Relaxed structures: Sr2Au5Al5

In Sr2Au5Al5, one Au atom in 10 (next to 6 Al) was replaced by Cu, Pd or Ag. All runs used one cell of 24 atoms, in which the atoms and the lattice relaxed.

Sr2Au5Al5 (Pmmm), relaxed in HSEsol:
{"group": "Pmmm", "cell": {"a": 4.319, "b": 5.518, "c": 9.862}, "sites": [["Al", "1f", 0.5, 0.5, 0], ["Al", "4v", 0.5, 0.2538, 0.2572], ["Au", "1d", 0.5, 0, 0.5], ["Au", "2q", 0, 0, 0.3155], ["Au", "2r", 0, 0.5, 0.1656], ["Sr", "1a", 0, 0, 0], ["Sr", "1g", 0, 0.5, 0.5]]}

Cu substituting for Au (next to 6 Al) in Sr2Au5Al5 (Pmmm), 1 in 10, relaxed in r2SCAN:
{"group": "Fmm2", "cell": {"a": 8.649, "b": 11.059, "c": 19.882}, "sites": [["Al", "8d", 0.2459, 0, 0.752], ["Al", "16e", 0.2466, 0.1222, 0.8761], ["Al", "16e", 0.2498, 0.1231, 0.1222], ["Au", "4a", 0, 0, 0.1689], ["Au", "4a", 0, 0, 0.3341], ["Au", "4a", 0, 0, 0.6701], ["Au", "8b", 0.25, 0.25, 0.4992], ["Au", "8c", 0, 0.2463, 0.9056], ["Au", "8c", 0, 0.2495, 0.5927], ["Cu", "4a", 0, 0, 0.835], ["Sr", "4a", 0, 0, 0.4996], ["Sr", "4a", 0, 0, 0.9997], ["Sr", "8c", 0, 0.2494, 0.7503]]}

Cu substituting for Au (next to 6 Al) in Sr2Au5Al5 (Pmmm), 1 in 10, relaxed in PBEsol:
{"group": "Fmm2", "cell": {"a": 8.602, "b": 11.018, "c": 19.698}, "sites": [["Al", "8d", 0.2455, 0, 0.752], ["Al", "16e", 0.2462, 0.1221, 0.877], ["Al", "16e", 0.2496, 0.1229, 0.1213], ["Au", "4a", 0, 0, 0.1693], ["Au", "4a", 0, 0, 0.3334], ["Au", "4a", 0, 0, 0.6696], ["Au", "8b", 0.25, 0.25, 0.4993], ["Au", "8c", 0, 0.2479, 0.9064], ["Au", "8c", 0, 0.2494, 0.5923], ["Cu", "4a", 0, 0, 0.8347], ["Sr", "4a", 0, 0, 0.4995], ["Sr", "4a", 0, 0, 0.9996], ["Sr", "8c", 0, 0.2491, 0.7504]]}

Cu substituting for Au (next to 6 Al) in Sr2Au5Al5 (Pmmm), 1 in 10, relaxed in HSE06:
{"group": "Fmm2", "cell": {"a": 8.677, "b": 11.065, "c": 19.933}, "sites": [["Al", "8d", 0.2469, 0, 0.7518], ["Al", "16e", 0.2473, 0.1222, 0.8764], ["Al", "16e", 0.2498, 0.1227, 0.1218], ["Au", "4a", 0, 0, 0.169], ["Au", "4a", 0, 0, 0.3339], ["Au", "4a", 0, 0, 0.67], ["Au", "8b", 0.25, 0.25, 0.4993], ["Au", "8c", 0, 0.2468, 0.906], ["Au", "8c", 0, 0.2495, 0.5927], ["Cu", "4a", 0, 0, 0.8347], ["Sr", "4a", 0, 0, 0.4996], ["Sr", "4a", 0, 0, 0.9995], ["Sr", "8c", 0, 0.2492, 0.7505]]}

Cu substituting for Au (next to 6 Al) in Sr2Au5Al5 (Pmmm), 1 in 10, relaxed in HSEsol:
{"group": "Fmm2", "cell": {"a": 8.61, "b": 10.979, "c": 19.702}, "sites": [["Al", "8d", 0.2466, 0, 0.7518], ["Al", "16e", 0.247, 0.1222, 0.8769], ["Al", "16e", 0.2497, 0.1227, 0.1213], ["Au", "4a", 0, 0, 0.169], ["Au", "4a", 0, 0, 0.3336], ["Au", "4a", 0, 0, 0.6698], ["Au", "8b", 0.25, 0.25, 0.4994], ["Au", "8c", 0, 0.2474, 0.9065], ["Au", "8c", 0, 0.2494, 0.5923], ["Cu", "4a", 0, 0, 0.8346], ["Sr", "4a", 0, 0, 0.4995], ["Sr", "4a", 0, 0, 0.9995], ["Sr", "8c", 0, 0.2491, 0.7505]]}

Pd substituting for Au (next to 6 Al) in Sr2Au5Al5 (Pmmm), 1 in 10, relaxed in r2SCAN:
{"group": "Fmm2", "cell": {"a": 8.666, "b": 11.087, "c": 19.879}, "sites": [["Al", "8d", 0.2459, 0, 0.7514], ["Al", "16e", 0.2453, 0.1228, 0.8769], ["Al", "16e", 0.2498, 0.1234, 0.1224], ["Au", "4a", 0, 0, 0.1691], ["Au", "4a", 0, 0, 0.3337], ["Au", "4a", 0, 0, 0.6694], ["Au", "8b", 0.25, 0.25, 0.4994], ["Au", "8c", 0, 0.2495, 0.4058], ["Au", "8c", 0, 0.2499, 0.5924], ["Pd", "4a", 0, 0, 0.8332], ["Sr", "4a", 0, 0, 0.5001], ["Sr", "4a", 0, 0, 0.9997], ["Sr", "8c", 0, 0.2498, 0.2499]]}

Pd substituting for Au (next to 6 Al) in Sr2Au5Al5 (Pmmm), 1 in 10, relaxed in PBEsol:
{"group": "Fmm2", "cell": {"a": 8.618, "b": 11.043, "c": 19.694}, "sites": [["Al", "8d", 0.2457, 0, 0.7514], ["Al", "16e", 0.2448, 0.1226, 0.8777], ["Al", "16e", 0.2496, 0.1232, 0.1216], ["Au", "4a", 0, 0, 0.1694], ["Au", "4a", 0, 0, 0.3333], ["Au", "4a", 0, 0, 0.6692], ["Au", "8b", 0.25, 0.25, 0.4995], ["Au", "8c", 0, 0.2485, 0.4065], ["Au", "8c", 0, 0.2498, 0.5918], ["Pd", "4a", 0, 0, 0.833], ["Sr", "4a", 0, 0, 0.5], ["Sr", "4a", 0, 0, 0.9998], ["Sr", "8c", 0, 0.2499, 0.2499]]}

Pd substituting for Au (next to 6 Al) in Sr2Au5Al5 (Pmmm), 1 in 10, relaxed in HSE06:
{"group": "Fmm2", "cell": {"a": 8.685, "b": 11.087, "c": 19.931}, "sites": [["Al", "8d", 0.2453, 0, 0.7514], ["Al", "16e", 0.2445, 0.1225, 0.8771], ["Al", "16e", 0.2496, 0.123, 0.1221], ["Au", "4a", 0, 0, 0.1696], ["Au", "4a", 0, 0, 0.3333], ["Au", "4a", 0, 0, 0.6692], ["Au", "8b", 0.25, 0.25, 0.4995], ["Au", "8c", 0, 0.2481, 0.406], ["Au", "8c", 0, 0.25, 0.5924], ["Pd", "4a", 0, 0, 0.8329], ["Sr", "4a", 0, 0, 0.5], ["Sr", "4a", 0, 0, 0.9996], ["Sr", "8c", 0, 0.25, 0.25]]}

Pd substituting for Au (next to 6 Al) in Sr2Au5Al5 (Pmmm), 1 in 10, relaxed in HSEsol:
{"group": "Fmm2", "cell": {"a": 8.623, "b": 11.003, "c": 19.677}, "sites": [["Al", "8d", 0.2453, 0, 0.7513], ["Al", "16e", 0.2445, 0.1226, 0.8776], ["Al", "16e", 0.2496, 0.1231, 0.1217], ["Au", "4a", 0, 0, 0.1696], ["Au", "4a", 0, 0, 0.3331], ["Au", "4a", 0, 0, 0.669], ["Au", "8b", 0.25, 0.25, 0.4995], ["Au", "8c", 0, 0.2479, 0.4064], ["Au", "8c", 0, 0.2499, 0.592], ["Pd", "4a", 0, 0, 0.8328], ["Sr", "4a", 0, 0, 0.4999], ["Sr", "4a", 0, 0, 0.9996], ["Sr", "8c", 0, 0.2499, 0.75]]}

Ag substituting for Au (next to 6 Al) in Sr2Au5Al5 (Pmmm), 1 in 10, relaxed in r2SCAN:
{"group": "Fmm2", "cell": {"a": 8.725, "b": 11.102, "c": 19.898}, "sites": [["Ag", "4a", 0, 0, 0.8326], ["Al", "8d", 0.2465, 0, 0.2497], ["Al", "16e", 0.2464, 0.1237, 0.3785], ["Al", "16e", 0.2494, 0.1234, 0.6216], ["Au", "4a", 0, 0, 0.1667], ["Au", "4a", 0, 0, 0.334], ["Au", "4a", 0, 0, 0.6708], ["Au", "8b", 0.25, 0.25, 0.4998], ["Au", "8c", 0, 0.2437, 0.9057], ["Au", "8c", 0, 0.2497, 0.5926], ["Sr", "4a", 0, 0, 0.0003], ["Sr", "4a", 0, 0, 0.5007], ["Sr", "8c", 0, 0.2493, 0.2495]]}

Ag substituting for Au (next to 6 Al) in Sr2Au5Al5 (Pmmm), 1 in 10, relaxed in PBEsol:
{"group": "Fmm2", "cell": {"a": 8.672, "b": 11.055, "c": 19.72}, "sites": [["Ag", "4a", 0, 0, 0.8326], ["Al", "8d", 0.2471, 0, 0.2498], ["Al", "16e", 0.2468, 0.1235, 0.3792], ["Al", "16e", 0.2493, 0.1232, 0.6209], ["Au", "4a", 0, 0, 0.1669], ["Au", "4a", 0, 0, 0.3334], ["Au", "4a", 0, 0, 0.6705], ["Au", "8b", 0.25, 0.25, 0.4998], ["Au", "8c", 0, 0.2443, 0.9064], ["Au", "8c", 0, 0.2499, 0.5921], ["Sr", "4a", 0, 0, 0.0004], ["Sr", "4a", 0, 0, 0.5005], ["Sr", "8c", 0, 0.2493, 0.2495]]}

Ag substituting for Au (next to 6 Al) in Sr2Au5Al5 (Pmmm), 1 in 10, relaxed in HSE06:
{"group": "Fmm2", "cell": {"a": 8.742, "b": 11.108, "c": 19.951}, "sites": [["Ag", "4a", 0, 0, 0.8324], ["Al", "8d", 0.2463, 0, 0.2495], ["Al", "16e", 0.2465, 0.1235, 0.3788], ["Al", "16e", 0.2495, 0.1231, 0.6214], ["Au", "4a", 0, 0, 0.1668], ["Au", "4a", 0, 0, 0.3337], ["Au", "4a", 0, 0, 0.6706], ["Au", "8b", 0.25, 0.25, 0.4999], ["Au", "8c", 0, 0.2446, 0.9061], ["Au", "8c", 0, 0.2497, 0.5925], ["Sr", "4a", 0, 0, 0.0002], ["Sr", "4a", 0, 0, 0.5006], ["Sr", "8c", 0, 0.2493, 0.2495]]}

Ag substituting for Au (next to 6 Al) in Sr2Au5Al5 (Pmmm), 1 in 10, relaxed in HSEsol:
{"group": "Fmm2", "cell": {"a": 8.671, "b": 11.02, "c": 19.72}, "sites": [["Ag", "4a", 0, 0, 0.8324], ["Al", "8d", 0.2467, 0, 0.2497], ["Al", "16e", 0.2467, 0.1234, 0.3792], ["Al", "16e", 0.2494, 0.1229, 0.6209], ["Au", "4a", 0, 0, 0.1669], ["Au", "4a", 0, 0, 0.3335], ["Au", "4a", 0, 0, 0.6704], ["Au", "8b", 0.25, 0.25, 0.4999], ["Au", "8c", 0, 0.2448, 0.9065], ["Au", "8c", 0, 0.2498, 0.5922], ["Sr", "4a", 0, 0, 0.0002], ["Sr", "4a", 0, 0, 0.5005], ["Sr", "8c", 0, 0.2494, 0.2496]]}
